Relaxed structures: Pm-3m BaNbO3(100) on Pm-3m YZn(100)

4 cells of BaNbO3(100) on 5 of YZn(100), with [001] along [012]; the film is strained by −2.8% and −2.8% in the plane and +2.0% along its normal. The learned potential PET-MAD placed the film on the substrate, for up to three pairs of terminations. DFT then relaxed up to 6 Å on each side of the interface, with the rest of the substrate held and the rest of the film rigid, and the same atoms of each slab alone.

The interface (12 Ba, 12 Nb, 36 O, 20 Y and 20 Zn atoms), relaxed in r2SCAN+rVV10:
100
Lattice="3.5529 7.1059 0 -7.1059 3.5529 0 0 0 38.4" pbc="T T F"
Zn -1.776 1.773 6.737
Zn -5.329 5.325 6.737
Zn -1.776 5.325 6.737
Zn 1.777 5.326 6.737
Zn -1.776 8.879 6.737
Y -3.555 3.548 8.34
Y -0.002 3.548 8.34
Y -3.555 7.101 8.34
Y -0.002 7.101 8.34
Y 3.551 7.101 8.34
Zn -1.774 1.778 10.131
Zn -5.327 5.331 10.131
Zn -1.774 5.331 10.131
Zn 1.779 5.331 10.131
Zn -1.774 8.884 10.131
Y 0 0 11.895
Y -3.553 3.553 11.895
Y 0 3.553 11.895
Y -3.553 7.106 11.895
Y 0 7.106 11.895
Zn -1.776 1.776 13.671
Zn -5.329 5.329 13.671
Zn -1.776 5.329 13.671
Zn 1.776 5.329 13.671
Zn -1.776 8.882 13.671
Y 0.101 3.571 14.947
Y -3.631 3.538 15.54
Y -0.05 0.044 15.632
Y -3.409 7.11 15.565
Y -0.055 7.18 15.612
Zn 1.521 5.166 16.876
Zn -5.438 5.69 16.998
Y -0.791 3.389 17.605
Zn -1.804 8.803 17.883
Zn -3.39 5.107 18.168
Zn 1.676 7.299 18.161
Y -4.528 7.864 19.442
Y -6.353 4.347 19.537
Y -0.985 6.215 19.515
Y -2.887 2.568 19.681
Nb -0.135 3.478 20.909
O 0.749 5.264 20.937
O -5.423 6.19 20.95
O -2.745 7.018 21.03
O -3.703 9.628 20.999
O -0.941 1.665 21.14
O -4.629 3.52 21.095
Nb -3.664 5.265 21.064
Nb 1.666 7.021 21.064
O -0.11 7.926 21.135
Nb -1.903 8.809 21.054
O -1.92 4.323 21.181
O -0.063 3.5 23.239
O -3.677 5.285 23.231
Ba -0.987 6.135 23.248
O 1.682 7.007 23.23
Ba -4.556 7.925 23.237
O -1.898 8.819 23.217
Ba -2.746 2.603 23.278
Ba -6.323 4.395 23.257
O -0.982 1.715 25.289
O -4.538 3.492 25.292
Nb -0.093 3.494 25.263
O -1.873 4.378 25.288
Nb -3.651 5.272 25.272
O 0.788 5.27 25.305
O -5.424 6.161 25.306
O -2.756 7.044 25.292
Nb 1.68 7.041 25.27
O -0.095 7.936 25.287
Nb -1.874 8.821 25.255
O -3.649 9.707 25.296
Ba -2.76 2.603 27.345
Ba -6.313 4.379 27.345
Ba -0.984 6.156 27.345
Ba -4.537 7.932 27.345
O -0.094 3.492 27.369
O -3.647 5.268 27.369
O 1.683 7.045 27.369
O -1.87 8.821 27.369
O -0.982 1.714 29.465
O -4.535 3.491 29.465
Nb -0.094 3.492 29.456
O -1.871 4.379 29.464
Nb -3.647 5.269 29.456
O 0.794 5.267 29.465
O -5.424 6.156 29.464
O -2.759 7.044 29.465
Nb 1.682 7.045 29.456
O -0.094 7.932 29.464
Nb -1.871 8.822 29.456
O -3.647 9.709 29.464
Ba -2.757 2.608 31.492
O -0.095 3.488 31.517
Ba -6.31 4.384 31.492
O -3.648 5.265 31.517
Ba -0.981 6.161 31.492
O 1.681 7.041 31.517
Ba -4.534 7.937 31.492
O -1.872 8.818 31.517

The strained slab of Pm-3m BaNbO3(100) alone (12 Ba, 12 Nb and 36 O atoms), relaxed in r2SCAN+rVV10:
60
Lattice="3.5529 7.1059 0 -7.1059 3.5529 0 0 0 24" pbc="T T F"
O -0.902 1.784 6.812
O -4.455 3.561 6.812
O -1.79 4.449 6.812
O 0.875 5.337 6.812
O -5.343 6.225 6.811
O -2.678 7.114 6.812
O -0.014 8.002 6.812
O -3.566 9.778 6.811
Nb -0.014 3.56 6.913
Nb -3.567 5.337 6.913
Nb 1.763 7.113 6.913
Nb -1.79 8.89 6.913
Ba -2.678 2.672 8.866
O -0.013 3.561 8.867
Ba -6.231 4.449 8.866
O -3.566 5.337 8.867
Ba -0.902 6.225 8.867
O 1.763 7.113 8.867
Ba -4.455 8.002 8.867
O -1.79 8.89 8.867
O -0.901 1.784 10.954
O -4.454 3.56 10.954
Nb -0.013 3.56 10.952
O -1.789 4.449 10.954
Nb -3.566 5.337 10.952
O 0.875 5.337 10.954
O -5.342 6.225 10.954
O -2.678 7.113 10.954
Nb 1.764 7.113 10.952
O -0.013 8.002 10.954
Nb -1.789 8.89 10.952
O -3.566 9.778 10.954
Ba -2.678 2.672 13.02
O -0.011 3.561 13.044
Ba -6.231 4.448 13.02
O -3.564 5.337 13.044
Ba -0.902 6.225 13.02
O 1.765 7.114 13.044
Ba -4.455 8.001 13.02
O -1.788 8.89 13.044
O -0.9 1.784 15.14
O -4.453 3.56 15.14
Nb -0.012 3.561 15.132
O -1.788 4.448 15.139
Nb -3.565 5.338 15.132
O 0.877 5.337 15.14
O -5.341 6.225 15.139
O -2.676 7.113 15.14
Nb 1.764 7.114 15.132
O -0.012 8.001 15.139
Nb -1.788 8.891 15.132
O -3.565 9.778 15.139
Ba -2.675 2.677 17.167
O -0.013 3.558 17.192
Ba -6.228 4.453 17.167
O -3.566 5.334 17.192
Ba -0.898 6.23 17.167
O 1.764 7.11 17.192
Ba -4.451 8.006 17.167
O -1.789 8.887 17.192

The interface (12 Ba, 12 Nb, 36 O, 20 Y and 20 Zn atoms), relaxed in r2SCAN+rVV10:
100
Lattice="3.5529 7.1059 0 -7.1059 3.5529 0 0 0 38.4" pbc="T T F"
Y -3.556 3.548 6.905
Y -0.003 3.548 6.905
Y -3.556 7.101 6.905
Y -0.003 7.101 6.905
Y 3.55 7.101 6.905
Zn -1.778 1.776 8.536
Zn -5.331 5.329 8.536
Zn -1.778 5.329 8.536
Zn 1.775 5.329 8.536
Zn -1.778 8.882 8.536
Y -0.001 0 10.378
Y -3.553 3.553 10.378
Y 0 3.553 10.378
Y -3.553 7.106 10.378
Y 0 7.106 10.378
Zn -1.776 1.776 12.136
Zn -5.329 5.329 12.136
Zn -1.776 5.329 12.136
Zn 1.776 5.329 12.136
Zn -1.776 8.882 12.136
Y 0 0 13.912
Y -3.553 3.553 13.912
Y 0 3.553 13.912
Y -3.553 7.106 13.912
Y 0 7.106 13.912
Zn -1.82 1.765 15.59
Zn -5.314 5.283 15.591
Zn 1.821 5.346 15.589
Zn -1.791 5.37 15.587
Zn -1.772 8.886 15.794
Y 0.002 3.558 17.18
Y -3.626 3.733 17.583
Y -3.474 6.927 17.563
Y 3.378 7.035 17.567
Y 0.184 7.186 17.576
Zn -1.777 8.882 18.327
Zn -1.409 2.064 19.121
Zn -1.484 4.98 19.119
Zn 1.429 5.048 19.117
Zn -5.607 5.693 19.118
Nb -1.765 8.89 20.752
Nb -3.544 5.338 21.039
Nb 1.786 7.109 21.04
O -4.256 3.492 21.078
Nb 0.008 3.558 21.08
O -2.83 7.176 21.088
O -0.056 7.823 21.082
O -3.48 9.948 21.087
O -1.094 1.89 21.194
O -1.659 4.66 21.193
O 1.111 5.224 21.192
O -5.431 6.009 21.193
Ba -2.707 2.662 23.141
Ba -6.201 4.396 23.142
Ba -0.889 6.274 23.142
Ba -4.382 8.008 23.143
O 0.008 3.558 23.241
O -3.546 5.333 23.243
O 1.784 7.111 23.243
O -1.766 8.888 23.301
Nb 0.008 3.558 25.233
O -0.873 1.778 25.304
O -4.441 3.563 25.32
O -1.772 4.439 25.304
Nb -3.545 5.334 25.259
O 0.889 5.338 25.304
O -5.317 6.23 25.304
O -2.649 7.105 25.318
Nb 1.785 7.111 25.259
O 0.014 8.007 25.319
Nb -1.768 8.887 25.263
O -3.55 9.768 25.319
Ba -2.657 2.669 27.342
Ba -6.21 4.446 27.342
Ba -0.881 6.222 27.342
Ba -4.434 7.999 27.342
O 0.009 3.558 27.366
O -3.544 5.335 27.366
O 1.786 7.111 27.366
O -1.767 8.887 27.366
O -0.879 1.781 29.462
O -4.432 3.558 29.462
Nb 0.009 3.559 29.453
O -1.768 4.446 29.461
Nb -3.544 5.335 29.453
O 0.897 5.334 29.462
O -5.321 6.222 29.461
O -2.655 7.11 29.462
Nb 1.785 7.112 29.453
O 0.009 7.999 29.461
Nb -1.768 8.888 29.453
O -3.544 9.775 29.461
Ba -2.654 2.674 31.489
O 0.008 3.555 31.514
Ba -6.207 4.451 31.489
O -3.545 5.331 31.514
Ba -0.878 6.227 31.489
O 1.784 7.108 31.514
Ba -4.431 8.004 31.489
O -1.769 8.884 31.514

The interface (12 Ba, 12 Nb, 36 O, 20 Y and 20 Zn atoms), relaxed in r2SCAN+rVV10:
100
Lattice="3.5529 7.1059 0 -7.1059 3.5529 0 0 0 40.32" pbc="T T F"
Y -3.556 3.548 7.416
Y -0.003 3.548 7.416
Y -3.556 7.101 7.416
Y -0.003 7.101 7.416
Y 3.55 7.101 7.416
Zn -1.778 1.776 9.047
Zn -5.331 5.329 9.047
Zn -1.778 5.329 9.047
Zn 1.775 5.329 9.047
Zn -1.778 8.882 9.047
Y -0.001 0 10.889
Y -3.553 3.553 10.889
Y 0 3.553 10.889
Y -3.553 7.106 10.889
Y 0 7.106 10.889
Zn -1.776 1.776 12.646
Zn -5.329 5.329 12.646
Zn -1.776 5.329 12.646
Zn 1.776 5.329 12.646
Zn -1.776 8.882 12.646
Y 0 0 14.423
Y -3.553 3.553 14.423
Y 0 3.553 14.423
Y -3.553 7.106 14.423
Y 0 7.106 14.423
Zn -1.782 5.332 16.091
Zn -1.82 1.747 16.183
Zn 1.801 5.29 16.175
Zn -5.359 5.374 16.181
Zn -1.736 8.909 16.172
Y -0.134 3.515 17.871
Y -3.605 3.677 17.871
Y 0.039 6.975 17.869
Y -3.432 7.162 17.871
Y -3.552 10.654 18.07
Zn -2.053 1.786 19.437
Zn -5.317 5.614 19.44
Zn 1.748 5.049 19.464
Zn -1.485 8.856 19.471
Zn -1.801 5.345 19.64
Ba 0.737 6.374 22.347
Ba -0.909 2.753 22.364
Ba -4.525 4.403 22.379
Ba -2.88 8.012 22.363
O 1.647 3.619 22.709
O -1.889 5.383 22.683
O 3.433 7.157 22.706
O -0.135 8.937 22.709
Nb 1.654 3.611 24.62
Nb -1.897 5.385 24.612
Nb 3.43 7.161 24.612
Nb -0.124 8.937 24.62
O 0.765 1.833 24.681
O -2.789 3.61 24.672
O -0.124 4.497 24.684
O 2.543 5.386 24.689
O -3.675 6.273 24.668
O -1.011 7.16 24.68
O 1.652 8.049 24.681
O -1.899 9.829 24.69
Ba -1.012 2.72 26.717
O 1.655 3.607 26.728
Ba -4.566 4.497 26.717
O -1.903 5.385 26.719
Ba 0.766 6.274 26.717
O 3.428 7.164 26.729
Ba -2.788 8.051 26.716
O -0.122 8.939 26.727
O 0.765 1.832 28.828
O -2.788 3.609 28.828
Nb 1.652 3.609 28.82
O -0.124 4.497 28.827
Nb -1.901 5.386 28.82
O 2.541 5.385 28.828
O -3.677 6.273 28.827
O -1.012 7.162 28.828
Nb 3.429 7.162 28.82
O 1.652 8.05 28.827
Nb -0.124 8.939 28.82
O -1.9 9.826 28.827
Ba -1.016 2.721 30.932
O 1.651 3.607 30.919
Ba -4.569 4.498 30.932
O -1.902 5.384 30.919
Ba 0.76 6.274 30.932
O 3.427 7.16 30.919
Ba -2.793 8.05 30.932
O -0.126 8.937 30.919
Nb 1.649 3.612 32.893
Nb -1.904 5.388 32.893
Nb 3.425 7.165 32.893
Nb -0.128 8.941 32.893
O 0.761 1.832 32.975
O -2.792 3.608 32.975
O -0.127 4.5 32.973
O 2.537 5.385 32.975
O -3.68 6.277 32.973
O -1.016 7.161 32.975
O 1.649 8.053 32.973
O -1.904 9.829 32.973

The strained slab of Pm-3m BaNbO3(100) alone (12 Ba, 12 Nb and 36 O atoms), relaxed in r2SCAN+rVV10:
60
Lattice="3.5529 7.1059 0 -7.1059 3.5529 0 0 0 24" pbc="T T F"
Ba -1.023 2.728 6.843
Ba -4.576 4.504 6.843
Ba 0.754 6.28 6.843
Ba -2.799 8.057 6.843
O 1.641 3.614 6.88
O -1.911 5.391 6.88
O 3.418 7.167 6.88
O -0.135 8.944 6.88
O 0.753 1.839 8.872
O -2.799 3.615 8.872
Nb 1.642 3.615 8.875
O -0.135 4.503 8.872
Nb -1.911 5.391 8.875
O 2.53 5.391 8.872
O -3.688 6.28 8.872
O -1.023 7.168 8.872
Nb 3.418 7.168 8.876
O 1.642 8.056 8.872
Nb -0.135 8.944 8.875
O -1.911 9.832 8.872
O 1.642 3.615 10.934
O -1.911 5.391 10.934
O 3.418 7.168 10.934
O -0.135 8.944 10.934
Ba -1.023 2.727 10.992
Ba -4.576 4.503 10.992
Ba 0.753 6.279 10.992
Ba -2.799 8.056 10.992
O 0.754 1.838 13.044
O -2.799 3.614 13.044
Nb 1.642 3.615 13.036
O -0.135 4.502 13.043
Nb -1.911 5.391 13.036
O 2.531 5.391 13.044
O -3.688 6.279 13.043
O -1.022 7.167 13.044
Nb 3.418 7.168 13.036
O 1.642 8.055 13.043
Nb -0.135 8.944 13.036
O -1.911 9.832 13.043
Ba -1.027 2.727 15.148
O 1.64 3.613 15.135
Ba -4.58 4.503 15.148
O -1.913 5.39 15.135
Ba 0.75 6.28 15.148
O 3.417 7.166 15.135
Ba -2.803 8.056 15.148
O -0.136 8.943 15.135
Nb 1.638 3.618 17.109
Nb -1.915 5.394 17.109
Nb 3.415 7.17 17.109
Nb -0.138 8.947 17.109
O 0.75 1.838 17.191
O -2.803 3.614 17.191
O -0.138 4.506 17.189
O 2.526 5.391 17.191
O -3.691 6.282 17.189
O -1.026 7.167 17.191
O 1.639 8.059 17.189
O -1.914 9.835 17.189
